Relaxed structures from a DFT study of these cases:
- the reaction OH* + AcOH → OAc* + H2O (AcOH = acetic acid) on amorphous Al2O3 with 7.2 OH per nm²
- the reaction AcOH → OAc* + H* (by O-H scission; AcOH = acetic acid) on amorphous Al2O3 with 7.2 OH per nm²
- acetic acid adsorbed on amorphous Al2O3 with 7.2 OH per nm²

They can include metastable forms and reference structures, such as a clean host or a free molecule. Learned potentials proposed many of the starting structures, and made any amorphous part.

A slab (Al36C2H18O63), relaxed in r2SCAN+rVV10 with the first 52 atoms held:
119
Lattice="10.3634 0 0 -0.0736 10.699 0 0 0 30" pbc="T T F"
H 0.559 4.656 6
H 9.607 0.713 6.198
H 5.632 10.403 6.731
O 0.467 5.129 6.828
O 9.748 10.666 6.761
H 9.216 6.821 7.071
O 5.081 10.394 7.52
H 5.85 3.325 7.611
H 1.074 0.032 7.696
O 8.667 6.339 7.703
O 9.895 2.857 7.856
O 7.309 9.059 7.923
O 7.394 1.112 8.008
O 5.21 2.731 8.013
O 2.407 3.369 8.13
Al 9.449 4.684 8.081
Al 1.776 5.05 8.104
O 2.843 6.349 8.106
Al 8.641 10.293 8.097
O 1.708 0.529 8.281
Al 1.059 2.227 8.485
Al 5.694 1.061 8.626
O 7.882 4.029 8.639
O 9.609 8.793 8.656
Al 8.473 2.212 8.85
Al 5.698 9.097 8.78
Al 8.071 7.672 8.858
O 3.776 9.044 9.201
Al 3.864 3.176 9.336
O 0.419 4.942 9.326
O 9.387 0.712 9.424
Al 3.141 7.388 9.432
O 4.031 1.361 9.509
O 6.329 7.542 9.528
Al 2.936 10.63 9.5
O 5.972 10.427 9.972
Al 6.879 4.149 10.114
O 0.801 2.328 10.245
O 5.134 4.168 10.174
Al 10.305 8.272 10.16
O 1.593 7.613 10.329
O 9.011 7.104 10.36
O 7.605 2.534 10.503
O 2.728 4.054 10.619
Al 0.226 0.58 10.739
O 4.096 6.629 10.674
Al 0.954 4.024 10.782
O 1.936 10.629 10.955
O 7.274 5.504 11.122
Al 5.875 6.843 11.183
O 9.971 9.604 11.252
Al 4.009 4.947 11.604
Al 5.889 10.11 11.643
Al 8.885 5.934 11.714
O 10.063 4.552 11.948
Al 8.013 1.81 12.085
Al 2.003 7.284 12.076
O 9.73 1.297 12.226
O 6.37 8.44 12.206
O 4.389 10.554 12.495
O 6.881 0.547 12.588
O 2.484 5.656 12.564
O 5.239 5.97 12.62
O 0.304 7.462 12.672
Al 2.555 10.399 12.682
O 4.499 3.586 12.789
Al 10.105 9.151 12.901
O 2.773 8.537 13.053
O 7.63 3.097 13.19
O 2.304 1.447 13.316
O 8.645 5.978 13.503
O 0.905 10.24 13.525
Al 0.4 1.228 13.732
Al 3.521 2.552 13.798
Al 6.026 3.362 13.783
Al 9.659 4.393 13.825
Al 7.083 8.462 13.887
Al 5.375 0.229 14.028
O 8.825 8.666 13.968
Al 2.263 5.409 14.296
Al 5.173 6.135 14.327
O 0.173 2.895 14.37
Al 9.956 7.038 14.422
O 5.078 1.912 14.5
O 0.566 5.516 14.549
H 1.625 3.358 14.833
O 2.582 3.717 14.796
O 6.618 9.962 14.787
O 6.006 4.693 14.933
O 3.521 6.55 14.876
O 6.499 7.141 14.875
Al 2.873 8.338 14.916
O 3.896 9.997 14.904
O 9.527 0.813 15.063
O 1.032 8.034 15.159
O 8.64 4.183 15.339
Al 7.583 5.618 15.457
Al 8.043 10.629 15.641
Al 9.18 2.534 15.697
O 8.95 6.833 15.944
H 3.92 10.037 15.877
H 0.971 8.099 16.121
O 7.581 1.595 16.181
H 8.645 7.686 16.315
H 6.75 1.946 16.503
O 3.027 8.558 16.696
O 8.388 9.459 16.891
H 3.378 7.826 17.201
O 9.846 2.889 17.312
O 7.148 5.452 17.283
H 9.18 9.621 17.407
H 9.228 4.004 17.897
H 10.054 2.211 17.955
C 7.887 5.545 18.291
O 8.901 4.809 18.549
H 7.691 7.572 18.806
C 7.575 6.602 19.299
H 6.526 6.523 19.587
H 8.22 6.539 20.17

A slab (Al36C2H18O63), relaxed in r2SCAN+rVV10 with the first 52 atoms held:
119
Lattice="10.3634 0 0 -0.0736 10.699 0 0 0 30" pbc="T T F"
H 0.559 4.656 6
H 9.607 0.713 6.198
H 5.632 10.403 6.731
O 0.467 5.129 6.828
O 9.748 10.666 6.761
H 9.216 6.821 7.071
O 5.081 10.394 7.52
H 5.85 3.325 7.611
H 1.074 0.032 7.696
O 8.667 6.339 7.703
O 9.895 2.857 7.856
O 7.309 9.059 7.923
O 7.394 1.112 8.008
O 5.21 2.731 8.013
O 2.407 3.369 8.13
Al 9.449 4.684 8.081
Al 1.776 5.05 8.104
O 2.843 6.349 8.106
Al 8.641 10.293 8.097
O 1.708 0.529 8.281
Al 1.059 2.227 8.485
Al 5.694 1.061 8.626
O 7.882 4.029 8.639
O 9.609 8.793 8.656
Al 8.473 2.212 8.85
Al 5.698 9.097 8.78
Al 8.071 7.672 8.858
O 3.776 9.044 9.201
Al 3.864 3.176 9.336
O 0.419 4.942 9.326
O 9.387 0.712 9.424
Al 3.141 7.388 9.432
O 4.031 1.361 9.509
O 6.329 7.542 9.528
Al 2.936 10.63 9.5
O 5.972 10.427 9.972
Al 6.879 4.149 10.114
O 0.801 2.328 10.245
O 5.134 4.168 10.174
Al 10.305 8.272 10.16
O 1.593 7.613 10.329
O 9.011 7.104 10.36
O 7.605 2.534 10.503
O 2.728 4.054 10.619
Al 0.226 0.58 10.739
O 4.096 6.629 10.674
Al 0.954 4.024 10.782
O 1.936 10.629 10.955
O 7.274 5.504 11.122
Al 5.875 6.843 11.183
O 9.971 9.604 11.252
Al 4.009 4.947 11.604
Al 5.94 10.129 11.645
Al 8.885 5.939 11.696
O 10.054 4.556 11.963
Al 8.046 1.81 12.078
Al 1.968 7.263 12.08
O 9.779 1.349 12.219
O 6.368 8.426 12.173
O 7.037 0.475 12.544
O 4.428 10.539 12.471
O 2.448 5.64 12.561
O 5.231 5.961 12.618
O 0.247 7.452 12.695
Al 2.575 10.386 12.73
O 4.492 3.574 12.782
Al 10.067 9.159 12.904
O 2.745 8.498 13.051
O 2.274 1.471 13.244
O 7.607 3.088 13.194
O 8.606 5.954 13.506
O 0.883 10.222 13.545
Al 0.431 1.211 13.72
Al 3.444 2.603 13.821
Al 5.987 3.316 13.781
Al 9.684 4.393 13.812
Al 7.019 8.506 13.846
O 8.77 8.693 13.991
Al 5.176 0.198 14.097
Al 2.251 5.36 14.305
Al 5.102 6.131 14.32
O 0.265 2.92 14.387
O 5.018 1.902 14.504
Al 9.95 7.066 14.476
O 0.537 5.538 14.554
H 1.226 3.255 14.712
O 3.52 10.163 14.742
O 2.576 3.74 14.807
O 6.466 7.14 14.789
O 6.473 9.963 14.769
O 9.392 0.898 14.918
O 6.026 4.706 14.916
O 3.469 6.558 14.87
Al 2.819 8.356 14.93
Al 7.614 5.645 15.068
O 0.964 8.073 15.219
O 8.63 4.163 15.326
H 3.094 0.031 15.414
Al 7.98 10.621 15.548
Al 9.1 2.502 15.75
O 8.825 6.755 15.938
H 0.768 8.478 16.072
O 2.115 0.971 16.188
O 7.542 1.55 16.24
H 8.528 7.601 16.334
O 3.17 8.569 16.652
O 8.415 9.423 16.737
H 6.81 1.813 16.798
H 4.567 1.379 17.191
H 3.163 7.764 17.172
C 2.485 1.205 17.349
O 9.96 2.669 17.283
H 10.007 3.59 17.552
H 8.687 9.702 17.612
H 3.923 10.459 17.627
C 3.855 0.829 17.813
H 0.823 2.084 17.791
O 1.727 1.785 18.225
H 4.007 1.073 18.861

A slab (Al36C2H18O63), relaxed in r2SCAN+rVV10 with the first 52 atoms held:
119
Lattice="10.3634 0 0 -0.0736 10.699 0 0 0 30" pbc="T T F"
H 0.559 4.656 6
H 9.607 0.713 6.198
H 5.632 10.403 6.731
O 0.467 5.129 6.828
O 9.748 10.666 6.761
H 9.216 6.821 7.071
O 5.081 10.394 7.52
H 5.85 3.325 7.611
H 1.074 0.032 7.696
O 8.667 6.339 7.703
O 9.895 2.857 7.856
O 7.309 9.059 7.923
O 7.394 1.112 8.008
O 5.21 2.731 8.013
O 2.407 3.369 8.13
Al 9.449 4.684 8.081
Al 1.776 5.05 8.104
O 2.843 6.349 8.106
Al 8.641 10.293 8.097
O 1.708 0.529 8.281
Al 1.059 2.227 8.485
Al 5.694 1.061 8.626
O 7.882 4.029 8.639
O 9.609 8.793 8.656
Al 8.473 2.212 8.85
Al 5.698 9.097 8.78
Al 8.071 7.672 8.858
O 3.776 9.044 9.201
Al 3.864 3.176 9.336
O 0.419 4.942 9.326
O 9.387 0.712 9.424
Al 3.141 7.388 9.432
O 4.031 1.361 9.509
O 6.329 7.542 9.528
Al 2.936 10.63 9.5
O 5.972 10.427 9.972
Al 6.879 4.149 10.114
O 0.801 2.328 10.245
O 5.134 4.168 10.174
Al 10.305 8.272 10.16
O 1.593 7.613 10.329
O 9.011 7.104 10.36
O 7.605 2.534 10.503
O 2.728 4.054 10.619
Al 0.226 0.58 10.739
O 4.096 6.629 10.674
Al 0.954 4.024 10.782
O 1.936 10.629 10.955
O 7.274 5.504 11.122
Al 5.875 6.843 11.183
O 9.971 9.604 11.252
Al 4.009 4.947 11.604
Al 5.882 10.115 11.639
Al 8.888 5.934 11.705
O 10.061 4.553 11.956
Al 8.007 1.818 12.09
Al 1.995 7.271 12.086
O 9.735 1.321 12.216
O 6.374 8.45 12.195
O 4.379 10.534 12.493
O 6.871 0.559 12.572
O 2.475 5.648 12.565
O 5.238 5.967 12.615
O 0.29 7.437 12.689
Al 2.546 10.4 12.689
O 4.506 3.573 12.776
Al 10.092 9.128 12.895
O 2.752 8.534 13.066
O 7.62 3.116 13.184
O 2.299 1.429 13.321
O 8.624 5.936 13.511
O 0.878 10.223 13.536
Al 0.385 1.2 13.72
Al 3.483 2.588 13.832
Al 6.006 3.337 13.789
Al 9.687 4.385 13.817
Al 7.069 8.517 13.882
Al 5.346 0.249 14.018
O 8.821 8.625 13.961
O 0.292 2.916 14.337
Al 2.272 5.347 14.307
Al 5.142 6.136 14.317
O 5.059 1.914 14.499
Al 9.996 7.072 14.502
O 0.559 5.527 14.551
H 1.238 3.244 14.662
O 2.611 3.731 14.803
O 6.49 7.15 14.8
O 6.595 10.005 14.775
O 6.055 4.719 14.92
O 3.503 6.549 14.864
Al 2.872 8.321 14.923
O 3.849 10.007 14.912
O 9.397 0.911 14.952
Al 7.654 5.645 15.09
O 1.044 8.058 15.248
O 8.66 4.15 15.339
Al 8.013 10.651 15.681
Al 9.156 2.518 15.852
O 8.852 6.765 15.943
H 3.944 10.134 15.866
H 0.863 8.387 16.162
H 8.528 7.614 16.327
O 7.594 1.585 16.357
O 3.275 8.423 16.703
O 8.325 9.383 16.797
H 6.999 1.796 17.076
H 3.338 7.566 17.13
O 10.139 2.538 17.269
H 9.168 9.378 17.287
H 0.229 3.35 17.492
O 0.466 9.147 17.688
H 2.757 9.35 17.701
C 1.082 9.932 18.421
O 2.383 10.032 18.399
H 0.181 1.046 18.794
C 0.455 0.148 19.363
H 9.831 10.381 19.725
H 1.102 0.437 20.188

A slab (Al36C2H18O63), relaxed in r2SCAN+rVV10 with the first 52 atoms held:
119
Lattice="10.3634 0 0 -0.0736 10.699 0 0 0 30" pbc="T T F"
H 0.559 4.656 6
H 9.607 0.713 6.198
H 5.632 10.403 6.731
O 0.467 5.129 6.828
O 9.748 10.666 6.761
H 9.216 6.821 7.071
O 5.081 10.394 7.52
H 5.85 3.325 7.611
H 1.074 0.032 7.696
O 8.667 6.339 7.703
O 9.895 2.857 7.856
O 7.309 9.059 7.923
O 7.394 1.112 8.008
O 5.21 2.731 8.013
O 2.407 3.369 8.13
Al 9.449 4.684 8.081
Al 1.776 5.05 8.104
O 2.843 6.349 8.106
Al 8.641 10.293 8.097
O 1.708 0.529 8.281
Al 1.059 2.227 8.485
Al 5.694 1.061 8.626
O 7.882 4.029 8.639
O 9.609 8.793 8.656
Al 8.473 2.212 8.85
Al 5.698 9.097 8.78
Al 8.071 7.672 8.858
O 3.776 9.044 9.201
Al 3.864 3.176 9.336
O 0.419 4.942 9.326
O 9.387 0.712 9.424
Al 3.141 7.388 9.432
O 4.031 1.361 9.509
O 6.329 7.542 9.528
Al 2.936 10.63 9.5
O 5.972 10.427 9.972
Al 6.879 4.149 10.114
O 0.801 2.328 10.245
O 5.134 4.168 10.174
Al 10.305 8.272 10.16
O 1.593 7.613 10.329
O 9.011 7.104 10.36
O 7.605 2.534 10.503
O 2.728 4.054 10.619
Al 0.226 0.58 10.739
O 4.096 6.629 10.674
Al 0.954 4.024 10.782
O 1.936 10.629 10.955
O 7.274 5.504 11.122
Al 5.875 6.843 11.183
O 9.971 9.604 11.252
Al 4.009 4.947 11.604
Al 5.895 10.122 11.645
Al 8.886 5.942 11.721
O 10.044 4.544 11.952
Al 8.033 1.816 12.08
Al 1.992 7.268 12.079
O 9.753 1.327 12.216
O 6.364 8.44 12.204
O 4.393 10.54 12.501
O 6.891 0.568 12.575
O 2.483 5.651 12.569
O 5.246 5.951 12.622
O 4.515 3.541 12.73
O 0.271 7.426 12.654
Al 2.556 10.397 12.686
Al 10.097 9.128 12.897
O 2.748 8.533 13.053
O 7.671 3.136 13.173
O 2.306 1.432 13.329
O 8.601 5.943 13.536
O 0.887 10.224 13.529
Al 0.405 1.203 13.719
Al 6.022 3.325 13.706
Al 3.498 2.589 13.826
Al 9.597 4.367 13.816
Al 7.066 8.466 13.885
Al 5.349 0.229 14.044
O 8.81 8.644 13.955
Al 2.259 5.35 14.309
Al 5.134 6.133 14.32
O 0.27 2.914 14.366
Al 9.963 7.021 14.427
O 5.092 1.918 14.486
O 0.539 5.485 14.522
H 1.197 3.26 14.662
O 2.647 3.743 14.801
O 6.487 7.118 14.849
O 6.614 9.967 14.778
O 9.422 0.904 14.942
O 5.977 4.653 14.918
O 3.499 6.56 14.876
Al 2.855 8.331 14.922
O 3.882 9.996 14.907
O 1.006 8.032 15.141
O 8.623 4.13 15.375
Al 7.628 5.662 15.385
Al 8.049 10.626 15.631
Al 9.152 2.498 15.867
O 8.96 6.815 15.937
H 3.892 10.053 15.88
H 0.852 8.297 16.057
O 7.6 1.53 16.335
H 5.75 3.996 16.255
H 8.697 7.653 16.374
O 3.017 8.598 16.687
H 6.838 1.822 16.839
O 8.495 9.422 16.803
O 5.844 3.677 17.237
O 7.086 5.53 17.243
H 3.088 7.838 17.262
O 10.01 2.511 17.363
H 0.354 3.142 17.493
H 8.985 9.71 17.574
C 6.623 4.539 17.829
H 7.901 3.65 19.2
C 6.978 4.241 19.238
H 6.207 3.655 19.73
H 7.191 5.163 19.772

A slab (Al36C2H18O63), relaxed in r2SCAN+rVV10 with the first 52 atoms held:
119
Lattice="10.3634 0 0 -0.0736 10.699 0 0 0 30" pbc="T T F"
H 0.559 4.656 6
H 9.607 0.713 6.198
H 5.632 10.403 6.731
O 0.467 5.129 6.828
O 9.748 10.666 6.761
H 9.216 6.821 7.071
O 5.081 10.394 7.52
H 5.85 3.325 7.611
H 1.074 0.032 7.696
O 8.667 6.339 7.703
O 9.895 2.857 7.856
O 7.309 9.059 7.923
O 7.394 1.112 8.008
O 5.21 2.731 8.013
O 2.407 3.369 8.13
Al 9.449 4.684 8.081
Al 1.776 5.05 8.104
O 2.843 6.349 8.106
Al 8.641 10.293 8.097
O 1.708 0.529 8.281
Al 1.059 2.227 8.485
Al 5.694 1.061 8.626
O 7.882 4.029 8.639
O 9.609 8.793 8.656
Al 8.473 2.212 8.85
Al 5.698 9.097 8.78
Al 8.071 7.672 8.858
O 3.776 9.044 9.201
Al 3.864 3.176 9.336
O 0.419 4.942 9.326
O 9.387 0.712 9.424
Al 3.141 7.388 9.432
O 4.031 1.361 9.509
O 6.329 7.542 9.528
Al 2.936 10.63 9.5
O 5.972 10.427 9.972
Al 6.879 4.149 10.114
O 0.801 2.328 10.245
O 5.134 4.168 10.174
Al 10.305 8.272 10.16
O 1.593 7.613 10.329
O 9.011 7.104 10.36
O 7.605 2.534 10.503
O 2.728 4.054 10.619
Al 0.226 0.58 10.739
O 4.096 6.629 10.674
Al 0.954 4.024 10.782
O 1.936 10.629 10.955
O 7.274 5.504 11.122
Al 5.875 6.843 11.183
O 9.971 9.604 11.252
Al 4.009 4.947 11.604
Al 5.898 10.129 11.64
Al 8.89 5.938 11.693
O 10.043 4.551 11.942
Al 8.056 1.81 12.096
Al 1.987 7.267 12.08
O 6.378 8.449 12.184
O 9.774 1.299 12.262
O 4.392 10.528 12.49
O 6.89 0.569 12.578
O 2.471 5.643 12.571
O 5.231 5.977 12.621
O 0.268 7.427 12.67
Al 2.551 10.404 12.672
O 4.531 3.571 12.751
Al 10.094 9.14 12.9
O 2.745 8.527 13.052
O 2.316 1.452 13.227
O 7.665 3.136 13.185
O 8.596 5.936 13.503
O 0.904 10.202 13.549
Al 3.496 2.579 13.778
Al 6.023 3.334 13.771
Al 9.612 4.342 13.784
Al 0.464 1.172 13.854
Al 7.061 8.5 13.861
Al 5.335 0.233 14.029
O 8.811 8.622 13.961
O 0.258 2.925 14.323
Al 2.251 5.361 14.309
Al 5.114 6.141 14.322
Al 9.957 7.03 14.446
O 5.064 1.913 14.48
O 0.527 5.484 14.526
H 1.142 3.26 14.656
O 2.682 3.749 14.811
O 6.475 7.148 14.807
O 6.591 9.973 14.773
O 6.033 4.716 14.91
O 3.48 6.567 14.882
Al 2.835 8.345 14.914
O 3.879 9.982 14.895
O 9.325 0.948 14.954
Al 7.623 5.649 15.09
O 0.986 8.016 15.178
O 8.614 4.156 15.347
Al 7.985 10.652 15.655
O 1.558 1.012 15.828
Al 9.031 2.519 15.877
O 8.848 6.751 15.937
H 3.883 10.064 15.863
H 0.873 8.266 16.103
O 7.474 1.557 16.325
H 2.612 3.055 16.266
H 8.559 7.601 16.328
O 2.994 8.579 16.695
O 8.41 9.427 16.811
C 1.945 1.39 16.931
H 6.819 1.772 16.989
O 2.566 2.537 17.128
H 3.214 7.806 17.215
O 9.89 2.575 17.372
H 8.973 9.66 17.549
H 10.21 3.423 17.676
H 2.026 10.229 17.925
C 1.798 0.553 18.156
H 0.739 0.573 18.419
H 2.373 0.955 18.986

A slab (Al36H14O61), relaxed in r2SCAN+rVV10 with the first 52 atoms held:
111
Lattice="10.3634 0 0 -0.0736 10.699 0 0 0 30" pbc="T T F"
H 0.559 4.656 6
H 9.607 0.713 6.198
H 5.632 10.403 6.731
O 0.467 5.129 6.828
O 9.748 10.666 6.761
H 9.216 6.821 7.071
O 5.081 10.394 7.52
H 5.85 3.325 7.611
H 1.074 0.032 7.696
O 8.667 6.339 7.703
O 9.895 2.857 7.856
O 7.309 9.059 7.923
O 7.394 1.112 8.008
O 5.21 2.731 8.013
O 2.407 3.369 8.13
Al 9.449 4.684 8.081
Al 1.776 5.05 8.104
O 2.843 6.349 8.106
Al 8.641 10.293 8.097
O 1.708 0.529 8.281
Al 1.059 2.227 8.485
Al 5.694 1.061 8.626
O 7.882 4.029 8.639
O 9.609 8.793 8.656
Al 8.473 2.212 8.85
Al 5.698 9.097 8.78
Al 8.071 7.672 8.858
O 3.776 9.044 9.201
Al 3.864 3.176 9.336
O 0.419 4.942 9.326
O 9.387 0.712 9.424
Al 3.141 7.388 9.432
O 4.031 1.361 9.509
O 6.329 7.542 9.528
Al 2.936 10.63 9.5
O 5.972 10.427 9.972
Al 6.879 4.149 10.114
O 0.801 2.328 10.245
O 5.134 4.168 10.174
Al 10.305 8.272 10.16
O 1.593 7.613 10.329
O 9.011 7.104 10.36
O 7.605 2.534 10.503
O 2.728 4.054 10.619
Al 0.226 0.58 10.739
O 4.096 6.629 10.674
Al 0.954 4.024 10.782
O 1.936 10.629 10.955
O 7.274 5.504 11.122
Al 5.875 6.843 11.183
O 9.971 9.604 11.252
Al 4.009 4.947 11.604
Al 5.878 10.121 11.641
Al 8.894 5.927 11.705
O 10.07 4.554 11.959
Al 8.005 1.816 12.093
Al 1.991 7.278 12.08
O 9.727 1.317 12.2
O 6.366 8.452 12.193
O 4.379 10.544 12.501
O 6.87 0.554 12.584
O 2.478 5.653 12.566
O 5.235 5.975 12.619
O 0.283 7.435 12.672
Al 2.545 10.4 12.686
O 4.49 3.603 12.81
Al 10.098 9.139 12.902
O 2.748 8.531 13.068
O 7.602 3.119 13.176
O 2.298 1.443 13.296
O 8.628 5.929 13.514
O 0.888 10.241 13.526
Al 0.37 1.227 13.716
Al 3.503 2.55 13.797
Al 6.011 3.34 13.812
Al 9.706 4.348 13.835
Al 7.071 8.514 13.871
Al 5.356 0.232 14.04
O 8.82 8.612 13.955
Al 2.26 5.395 14.297
Al 5.145 6.152 14.322
O 0.225 2.89 14.367
O 5.054 1.911 14.497
Al 9.956 7.051 14.458
O 0.562 5.526 14.555
H 1.611 3.337 14.826
O 2.577 3.714 14.802
O 6.5 7.151 14.803
O 6.616 9.987 14.791
O 9.405 0.845 14.927
O 6.038 4.725 14.933
O 3.5 6.552 14.883
Al 2.853 8.345 14.935
O 3.882 9.999 14.908
Al 7.655 5.631 15.101
O 0.993 8.054 15.177
O 8.65 4.156 15.354
Al 8.025 10.663 15.684
Al 9.238 2.509 15.781
O 8.861 6.76 15.945
H 3.901 10.067 15.88
H 0.853 8.35 16.085
O 7.6 1.6 16.297
H 8.565 7.603 16.347
O 3.034 8.597 16.691
O 8.418 9.42 16.833
H 7.071 1.84 17.057
O 10.119 2.426 17.262
H 3.077 7.849 17.285
H 0.164 3.208 17.629
H 8.957 9.657 17.589

A slab (Al36H14O61), relaxed in r2SCAN+rVV10 with the first 52 atoms held:
111
Lattice="10.3634 0 0 -0.0736 10.699 0 0 0 30" pbc="T T F"
H 0.559 4.656 6
H 9.607 0.713 6.198
H 5.632 10.403 6.731
O 0.467 5.129 6.828
O 9.748 10.666 6.761
H 9.216 6.821 7.071
O 5.081 10.394 7.52
H 5.85 3.325 7.611
H 1.074 0.032 7.696
O 8.667 6.339 7.703
O 9.895 2.857 7.856
O 7.309 9.059 7.923
O 7.394 1.112 8.008
O 5.21 2.731 8.013
O 2.407 3.369 8.13
Al 9.449 4.684 8.081
Al 1.776 5.05 8.104
O 2.843 6.349 8.106
Al 8.641 10.293 8.097
O 1.708 0.529 8.281
Al 1.059 2.227 8.485
Al 5.694 1.061 8.626
O 7.882 4.029 8.639
O 9.609 8.793 8.656
Al 8.473 2.212 8.85
Al 5.698 9.097 8.78
Al 8.071 7.672 8.858
O 3.776 9.044 9.201
Al 3.864 3.176 9.336
O 0.419 4.942 9.326
O 9.387 0.712 9.424
Al 3.141 7.388 9.432
O 4.031 1.361 9.509
O 6.329 7.542 9.528
Al 2.936 10.63 9.5
O 5.972 10.427 9.972
Al 6.879 4.149 10.114
O 0.801 2.328 10.245
O 5.134 4.168 10.174
Al 10.305 8.272 10.16
O 1.593 7.613 10.329
O 9.011 7.104 10.36
O 7.605 2.534 10.503
O 2.728 4.054 10.619
Al 0.226 0.58 10.739
O 4.096 6.629 10.674
Al 0.954 4.024 10.782
O 1.936 10.629 10.955
O 7.274 5.504 11.122
Al 5.875 6.843 11.183
O 9.971 9.604 11.252
Al 4.009 4.947 11.604
Al 5.887 10.123 11.643
Al 8.892 5.933 11.7
O 10.054 4.546 11.953
Al 8.015 1.818 12.088
Al 1.987 7.267 12.083
O 9.745 1.33 12.21
O 6.371 8.449 12.192
O 4.387 10.534 12.502
O 6.891 0.553 12.576
O 2.476 5.649 12.569
O 5.235 5.971 12.62
O 0.265 7.422 12.663
Al 2.551 10.396 12.688
O 4.512 3.569 12.771
Al 10.092 9.123 12.897
O 2.733 8.533 13.063
O 7.632 3.125 13.179
O 2.306 1.428 13.322
O 8.611 5.926 13.511
O 0.877 10.225 13.533
Al 0.396 1.205 13.711
Al 3.491 2.587 13.832
Al 6.011 3.332 13.783
Al 9.67 4.358 13.808
Al 7.06 8.505 13.872
Al 5.339 0.231 14.048
O 8.812 8.618 13.961
O 0.301 2.913 14.345
Al 2.266 5.354 14.312
Al 5.128 6.14 14.325
O 5.069 1.911 14.497
O 0.546 5.51 14.533
Al 9.956 7.037 14.459
H 1.246 3.25 14.66
O 2.62 3.737 14.8
O 6.488 7.144 14.806
O 6.615 9.99 14.787
O 9.394 0.92 14.919
O 6.045 4.714 14.918
O 3.492 6.566 14.879
Al 2.845 8.333 14.932
O 3.878 9.989 14.908
Al 7.641 5.626 15.094
O 0.981 8.041 15.174
O 8.654 4.134 15.343
Al 8.042 10.651 15.653
Al 9.17 2.509 15.863
O 8.853 6.738 15.942
H 3.882 10.055 15.88
H 0.844 8.342 16.081
H 8.568 7.584 16.347
O 7.609 1.558 16.364
O 3.001 8.608 16.693
O 8.483 9.415 16.79
H 7.012 1.765 17.083
O 10.114 2.461 17.293
H 3.081 7.861 17.283
H 0.332 3.182 17.528
H 8.982 9.664 17.569

A slab (Al36C2H18O63), relaxed in r2SCAN+rVV10 with the first 52 atoms held:
119
Lattice="10.3634 0 0 -0.0736 10.699 0 0 0 30" pbc="T T F"
H 0.559 4.656 6
H 9.607 0.713 6.198
H 5.632 10.403 6.731
O 0.467 5.129 6.828
O 9.748 10.666 6.761
H 9.216 6.821 7.071
O 5.081 10.394 7.52
H 5.85 3.325 7.611
H 1.074 0.032 7.696
O 8.667 6.339 7.703
O 9.895 2.857 7.856
O 7.309 9.059 7.923
O 7.394 1.112 8.008
O 5.21 2.731 8.013
O 2.407 3.369 8.13
Al 9.449 4.684 8.081
Al 1.776 5.05 8.104
O 2.843 6.349 8.106
Al 8.641 10.293 8.097
O 1.708 0.529 8.281
Al 1.059 2.227 8.485
Al 5.694 1.061 8.626
O 7.882 4.029 8.639
O 9.609 8.793 8.656
Al 8.473 2.212 8.85
Al 5.698 9.097 8.78
Al 8.071 7.672 8.858
O 3.776 9.044 9.201
Al 3.864 3.176 9.336
O 0.419 4.942 9.326
O 9.387 0.712 9.424
Al 3.141 7.388 9.432
O 4.031 1.361 9.509
O 6.329 7.542 9.528
Al 2.936 10.63 9.5
O 5.972 10.427 9.972
Al 6.879 4.149 10.114
O 0.801 2.328 10.245
O 5.134 4.168 10.174
Al 10.305 8.272 10.16
O 1.593 7.613 10.329
O 9.011 7.104 10.36
O 7.605 2.534 10.503
O 2.728 4.054 10.619
Al 0.226 0.58 10.739
O 4.096 6.629 10.674
Al 0.954 4.024 10.782
O 1.936 10.629 10.955
O 7.274 5.504 11.122
Al 5.875 6.843 11.183
O 9.971 9.604 11.252
Al 4.009 4.947 11.604
Al 8.892 5.945 11.714
Al 5.894 10.143 11.652
O 10.032 4.525 11.919
Al 8.039 1.838 12.1
Al 1.987 7.259 12.069
O 9.736 1.299 12.207
O 6.362 8.461 12.207
O 4.386 10.551 12.513
O 6.863 0.62 12.576
O 2.454 5.628 12.565
O 5.225 5.976 12.612
O 0.271 7.401 12.64
Al 2.553 10.381 12.679
O 4.522 3.583 12.798
Al 10.099 9.107 12.901
O 2.758 8.51 13.046
O 2.295 1.437 13.333
O 7.745 3.139 13.292
O 8.604 5.904 13.502
O 0.908 10.208 13.497
Al 0.386 1.188 13.715
Al 9.542 4.304 13.747
Al 3.529 2.539 13.795
Al 6.053 3.337 13.809
Al 7.057 8.468 13.893
O 8.805 8.579 13.937
Al 5.346 0.215 14.067
O 0.056 2.849 14.341
Al 2.193 5.382 14.294
Al 5.129 6.126 14.312
Al 9.883 6.974 14.409
O 5.085 1.907 14.496
O 0.486 5.433 14.546
O 2.597 3.708 14.811
O 6.635 9.988 14.776
O 6.024 4.701 14.905
O 3.47 6.515 14.868
O 6.422 7.169 14.878
Al 2.83 8.306 14.909
O 3.888 9.964 14.916
O 9.516 0.687 14.995
H 1.702 3.327 15.001
O 0.974 7.972 15.114
O 8.681 4.228 15.584
Al 7.419 5.708 15.618
Al 8.031 10.62 15.708
Al 9.323 2.355 15.762
H 3.886 10.002 15.89
O 8.885 6.791 15.959
H 0.867 8.186 16.051
H 9.368 4.581 16.18
O 7.723 1.602 16.297
H 8.658 7.642 16.399
O 2.945 8.558 16.675
H 7.115 2.146 16.847
O 8.358 9.369 16.869
O 0.024 2.699 17.08
H 3.194 7.822 17.233
O 6.818 5.636 17.313
O 6.488 3.451 17.731
H 8.82 9.573 17.682
H 10.202 2.471 17.989
C 6.342 4.642 18.003
H 4.554 5.374 18.87
C 5.545 5.061 19.21
H 6.006 5.917 19.698
H 5.427 4.23 19.901
